Relaxed surfaces of Y2TeO2 (I4/mmm)

Miller indices refer to the conventional cell with roughly a = 3.9 Å, c = 12.3 Å. A slab's termination, or an adsorbate's site, needn't be the most stable one. Unless it was free, the lattice is the bulk crystal's, which may come from another functional.

A (103) slab (12 O, 6 Te and 12 Y atoms), relaxed in r2SCAN+rVV10:
30
Lattice="3.9113 0 0 -1.9556 8.5311 0 0 0 30.9174" pbc="T T F"
O 1.956 2.148 7.664
Te 1.956 5.889 8.31
Y 1.956 0.041 8.442
Y 0 2.924 8.368
O 0 0.857 9.1
O 0 8.118 10.567
Y 0 5.948 11.122
Te 1.956 3.152 11.156
Y 0 0.344 11.305
O 1.956 6.741 11.912
O 0 5.384 13.31
Y 0 3.27 14.004
Te 1.956 0.47 14.056
Y 1.956 6.171 14.052
O 1.956 4.046 14.743
O 0 2.718 16.174
Y 0 0.593 16.865
Y 1.956 3.494 16.913
Te 0 6.295 16.862
O 1.956 1.38 17.607
O 0 0.024 19.005
Y 1.956 6.42 19.612
Y 1.956 0.817 19.796
Te 0 3.612 19.761
O 0 7.178 20.35
O 1.956 5.907 21.817
Y 1.956 3.84 22.55
Y 0 6.723 22.476
Te 0 0.875 22.608
O 0 4.616 23.254

A (001) slab (12 O, 6 Te and 12 Y atoms), relaxed in r2SCAN+rVV10:
30
Lattice="5.5314 0 0 0 5.5314 0 0 0 33.8803" pbc="T T F"
Te 0 0 7.825
Y 2.766 0 9.668
Y 0 2.766 9.668
O 1.413 1.413 10.746
O 4.118 1.413 10.746
O 1.413 4.118 10.746
O 4.118 4.118 10.746
Y 0 0 11.761
Y 2.766 2.766 11.885
Te 2.766 0 13.844
Te 0 2.766 13.842
Y 0 0 15.853
Y 2.766 2.766 15.864
O 1.382 1.383 16.94
O 4.15 1.383 16.94
O 1.382 4.149 16.94
O 4.15 4.149 16.94
Y 2.766 0 18.016
Y 0 2.766 18.027
Te 0 0 20.038
Te 2.766 2.766 20.036
Y 2.766 0 21.995
Y 0 2.766 22.119
O 1.413 1.353 23.135
O 4.118 1.353 23.135
O 1.413 4.179 23.135
O 4.118 4.179 23.135
Y 0 0 24.212
Y 2.766 2.766 24.213
Te 0 2.766 26.055

A (101) slab (16 O, 8 Te and 16 Y atoms), relaxed in r2SCAN+rVV10 with the first 18 atoms held:
40
Lattice="6.7829 0 0 2.2554 7.4904 0 0 0 30.2191" pbc="T T F"
O 2.264 1.361 12.312
O 3.391 5.106 12.312
Y 3.815 2.936 12.638
Y 4.943 6.681 12.638
Y 0.713 1.828 13.852
Y 1.84 5.573 13.852
O 2.264 3.403 14.177
O 3.391 7.148 14.177
Te 4.527 0.679 15.11
Te 5.655 4.424 15.11
O 1.136 1.7 16.042
O 2.264 5.445 16.042
Y 2.687 3.276 16.368
Y 3.815 7.021 16.368
Y 6.368 2.167 17.581
Y 7.496 5.913 17.581
O 1.136 3.743 17.907
O 2.264 7.488 17.907
Te 8.854 7.47 7.877
O 3.302 1.065 8.603
O 4.617 4.691 8.551
Y 5.946 6.44 8.815
Y 4.835 2.535 8.949
Y 1.793 1.439 10.118
Y 3.047 5.247 10.057
O 3.354 3.067 10.439
O 4.557 6.794 10.466
Te 6.905 4.103 10.961
Te 5.609 0.425 11.59
Te 4.574 4.679 18.629
Te 3.278 1.001 19.258
O 6.829 2.037 19.78
O 7.881 5.8 19.753
Y 1.606 3.664 20.101
Y 2.608 7.347 20.162
Y 5.348 2.568 21.27
Y 6.492 6.153 21.404
O 6.881 4.039 21.616
O 5.566 0.412 21.668
Te 3.584 5.123 22.342

A (215) slab (16 O, 8 Te and 16 Y atoms), relaxed in r2SCAN+rVV10 with the first 16 atoms held:
40
Lattice="8.7459 0 0 -4.3729 7.5816 0 0 0 26.1985" pbc="T T F"
Te 3.498 4.036 10.956
O 2.624 0.497 11.313
Y 0.875 1.885 11.404
Y 2.624 7.195 11.937
O 5.248 1.001 12.028
Te 0 5.044 12.385
O 7.871 1.506 12.742
Y 6.122 2.894 12.833
Y 3.498 0.623 13.366
O 1.749 2.01 13.456
Te 5.248 6.053 13.814
O 4.373 2.515 14.171
Y 2.624 3.902 14.262
Y 0 1.632 14.795
O 6.997 3.019 14.885
Te 1.749 7.062 15.243
O 2.496 5.689 7.728
Y 4.058 4.286 7.95
Te 1.798 2.091 8.147
O 5.082 6.016 8.452
Y 3.518 7.505 8.587
Te 6.759 2.906 9.05
Y 0.88 5.231 9.114
O -0.766 6.542 9.18
O 1.775 7.094 9.906
Y 4.338 0.859 9.978
Y -2.568 6.21 10.314
O 0.003 0.012 10.6
O 0.872 3.504 15.598
Y -0.93 4.888 15.885
Y 5.282 2.657 16.22
O 3.473 4.004 16.293
O 6.013 4.555 17.019
Te 2.861 0.61 17.148
Y 4.367 5.867 17.084
Y 1.73 3.592 17.611
O 0.165 5.082 17.747
Te 7.822 1.425 18.052
Y 1.19 6.812 18.248
O 2.752 5.409 18.47

A (217) slab (36 O, 18 Te and 36 Y atoms), relaxed in r2SCAN+rVV10:
90
Lattice="8.7524 0 0 -1.7479 17.4042 0 0 0 26.496" pbc="T T F"
Te 0.237 0.096 7.853
O 4.443 3.056 7.933
O 3.54 11.951 7.985
Te -0.249 11.531 8.089
Y 2.442 10.173 8.348
Y 3.186 1.39 8.382
Y 6.476 2.182 8.501
O 4.371 9.348 8.463
Y 5.566 11.148 8.484
O 5.088 0.55 8.664
Te 1.001 3.767 8.99
O 5.416 6.497 9.032
Y 4.201 4.755 9.256
O 4.494 15.297 9.256
Y 3.324 13.561 9.408
Y 7.431 5.898 9.696
Y 6.551 14.833 9.741
O 6.223 4.014 9.776
O 5.399 12.862 9.827
Te 1.685 7.491 9.88
Te 0.974 15.532 10.179
Y 4.96 8.249 10.264
O 6.095 10.243 10.398
O 6.951 1.5 10.519
Y 4.005 16.972 10.497
Y -0.562 9.648 10.848
O 7.055 7.716 10.905
Y 0.294 0.887 10.968
O 6.125 16.423 11.175
Te 2.528 11.124 11.285
Te 3.492 1.888 11.429
O 7.837 5.173 11.703
Y 6.658 3.261 11.832
Y 5.817 12.001 11.815
O 7.014 13.896 11.762
Y 1.179 4.495 12.152
O -0.868 11.355 12.242
O -0.033 2.631 12.346
Y 0.319 13.264 12.262
Te 4.273 5.59 12.373
O 0.004 8.804 12.825
Te 3.646 14.487 12.894
O 0.883 0.06 13.007
Y 7.536 6.961 13.002
Y 6.66 15.617 13.167
Y 2.079 8.114 13.329
O 0.852 6.267 13.489
Y 1.204 16.77 13.494
Te 5.093 9.244 13.602
O -0.017 14.928 13.671
Te 6.215 0.737 14.123
O 1.768 3.697 14.15
Y -0.332 10.467 14.234
Y 0.556 1.832 14.344
O 0.855 12.376 14.254
Y 3.83 3.066 14.664
O 1.725 9.836 14.734
Y 2.922 11.73 14.681
O 2.65 1.154 14.793
Te 6.995 4.439 15.067
Te 6.212 12.608 15.211
O 2.615 7.309 15.321
Y 1.441 5.44 15.528
Y 0.549 14.084 15.648
O 1.685 16.016 15.591
O 3.537 4.827 15.977
Y 4.735 6.76 15.999
O 2.644 13.488 16.098
Y 3.78 15.482 16.232
Te 7.765 8.2 16.317
Te 7.054 16.24 16.616
O 4.264 2.313 16.72
O 3.341 10.869 16.669
Y 3.056 0.43 16.8
Y 2.189 8.898 16.755
Y 5.415 10.17 17.088
Y 6.286 1.572 17.24
O 4.246 8.434 17.24
Te 0.733 2.56 17.506
O 3.324 17.234 17.464
O 5.399 5.778 17.832
Y 4.011 4.145 17.995
Y 3.174 12.583 18.012
O 4.368 14.383 18.033
Y 7.301 4.937 18.114
Y 6.297 13.559 18.148
Te 0.236 12.2 18.407
O 5.2 11.78 18.511
O 6.045 3.271 18.563
Te 1.498 6.231 18.643

A (219) slab (20 O, 10 Te and 20 Y atoms), relaxed in r2SCAN+rVV10:
50
Lattice="8.7459 0 0 -2.6238 10.0158 0 0 0 25.5755" pbc="T T F"
O -1.003 7.423 7.7
Te 1.862 2.5 7.753
Y -0.047 9.434 8.004
Y 0.627 6.169 8.225
O 1.606 8.024 8.174
O 4.534 8.904 8.658
Te 7.009 4.036 8.951
Y 7.996 0.901 9.055
Y 6.078 7.491 9.103
O -1.699 9.458 9.387
O 3.574 0.153 9.799
Y 2.756 8.801 9.902
Y 4.358 2.254 10.045
Te 3.438 5.584 10.079
O 6.141 0.896 10.277
O 0.043 1.485 10.997
Y 0.871 3.547 11.133
Te -0.114 6.819 11.136
Y 1.841 0.172 11.267
O 2.648 2.221 11.456
O 5.234 2.891 11.987
Y 6.124 4.914 12.17
Y 6.963 1.525 12.299
Te 5.263 8.309 12.287
O -0.877 3.561 12.532
O 1.751 4.294 13.043
Y 2.658 6.33 13.277
Te 1.734 9.562 13.289
Y 3.496 2.941 13.406
O 4.387 4.963 13.589
O 6.972 5.634 14.12
Y -0.966 7.682 14.309
Te 0.988 1.036 14.439
Y 0.003 4.307 14.442
O 0.832 6.37 14.579
O 3.48 6.958 15.298
Te 6.182 2.271 15.496
Y 5.263 5.6 15.53
Y 4.241 9.07 15.673
O 6.046 7.702 15.776
O -0.05 8.412 16.188
Y 3.542 0.364 16.472
Y 1.625 6.954 16.52
Te 2.612 3.819 16.624
O 2.462 8.966 16.917
Y 0.248 1.686 17.35
O 5.39 9.846 17.402
Y -1.702 8.437 17.571
Te -0.988 5.355 17.822
O 1.878 0.432 17.876

A (102) slab (28 O, 14 Te and 28 Y atoms), relaxed in r2SCAN+rVV10 with the first 24 atoms held:
70
Lattice="7.8226 0 0 0 14.6502 0 0 0 26.8746" pbc="T T F"
Y 0 1.444 11.534
Y 3.911 1.444 11.534
Y 1.956 13.222 12.033
Y 5.867 13.222 12.033
O 0 6.811 12.611
O 3.911 6.811 12.611
Te 0 10.473 12.611
Te 3.911 10.473 12.611
O 0 14.136 12.611
O 3.911 14.136 12.611
Y 1.956 7.725 13.188
Y 5.867 7.725 13.188
Y 0 4.852 13.687
Y 3.911 4.852 13.687
Te 1.956 2.104 14.264
Te 5.867 2.104 14.264
O 1.956 5.766 14.264
O 5.867 5.766 14.264
O 1.956 13.092 14.264
O 5.867 13.092 14.264
Y 0 14.006 14.841
Y 3.911 14.006 14.841
Y 1.956 11.133 15.34
Y 5.867 11.133 15.34
O 1.957 2.28 7.595
O 5.866 2.486 7.598
Te 1.954 5.915 7.785
Y 3.833 3.272 8.145
Y 0.079 3.264 8.151
Y 1.963 0.443 8.828
Y 5.859 0.549 8.807
Te 3.935 12.603 9.161
O 0.005 1.433 9.293
O 3.906 1.452 9.302
O 3.921 8.964 9.333
O 7.814 8.968 9.343
Te 7.818 12.551 9.317
Y 1.963 9.814 9.821
Y 5.86 9.807 9.898
Y 0.051 7.017 10.33
Y 3.862 7.013 10.336
Te 5.866 4.394 10.469
O 5.867 7.859 10.926
O 1.957 0.535 10.997
O 5.866 0.578 10.988
O 1.956 7.918 10.976
Te 1.949 4.052 11.103
Te 3.918 8.525 15.772
O 0 4.718 15.949
O 3.911 4.66 15.899
O 0.001 11.999 15.887
O 3.91 12.042 15.878
Te 0.001 8.183 16.405
Y 2.005 5.564 16.538
Y 5.816 5.56 16.544
Y 0.007 2.771 16.977
Y 3.904 2.763 17.054
O 1.946 3.613 17.541
O 5.875 3.609 17.532
Te 5.871 0.026 17.558
O 1.961 11.125 17.573
O 5.862 11.145 17.581
Te 1.932 14.625 17.714
Y 3.904 12.134 18.046
Y 0.008 12.029 18.068
Y 2.034 9.306 18.729
Y 5.788 9.313 18.723
Te 3.913 6.663 19.09
O 0.001 10.091 19.276
O 3.91 10.298 19.28

A (105) slab (24 O, 12 Te and 24 Y atoms), relaxed in r2SCAN+rVV10:
60
Lattice="7.8226 0 0 -1.9556 11.5746 0 0 0 27.8573" pbc="T T F"
Te 0.005 0.501 7.486
O 1.931 5.024 8.17
O 5.898 5.014 8.217
Y 1.824 2.842 8.455
Y 5.995 2.841 8.465
Y 3.904 5.535 9.039
O 3.908 3.241 9.096
Y 0.019 5.687 9.08
O 0.002 3.487 9.425
Te 1.922 8.496 9.524
Te 5.825 8.127 9.865
O 5.859 1.624 10.288
O 1.95 1.651 10.289
Y -0.055 10.926 10.365
Y 3.949 10.908 10.377
Y 3.907 2.199 11.176
O 1.947 11.552 11.213
Y -0.012 2.185 11.267
O 5.858 11.548 11.323
Te 1.989 5.152 11.685
Te 5.826 4.772 11.947
O -0.017 9.948 12.346
O 3.914 9.929 12.363
Y -0.006 7.714 12.463
Y 3.914 7.692 12.483
Y 1.947 10.491 13.223
Y 5.862 10.477 13.288
O 1.952 8.289 13.396
O 5.866 8.278 13.442
Te 1.966 1.836 13.835
Te 5.856 1.488 14.023
O 0.001 6.621 14.415
O 3.915 6.609 14.462
Y 0.005 4.421 14.569
Y 3.92 4.408 14.635
Y 1.953 7.207 15.375
Y 5.873 7.184 15.394
O 1.953 4.97 15.495
O 5.884 4.95 15.512
Te 0.041 10.127 15.91
Te 3.878 9.747 16.172
O 0.009 3.351 16.535
Y 0.012 1.139 16.59
O 3.92 3.346 16.644
Y 3.916 1.125 16.681
Y 1.918 3.99 17.48
Y 5.922 3.972 17.492
O 1.963 1.7 17.569
O 5.873 1.673 17.568
Te 0.042 6.771 17.993
Te 3.945 6.402 18.333
O 5.865 11.412 18.433
O 3.915 0.082 18.761
Y 5.848 9.212 18.777
Y 1.963 9.363 18.818
Y 1.828 0.483 19.392
Y 5.999 0.481 19.402
O -0.032 9.885 19.64
O 3.936 9.874 19.687
Te -0.005 2.823 20.372
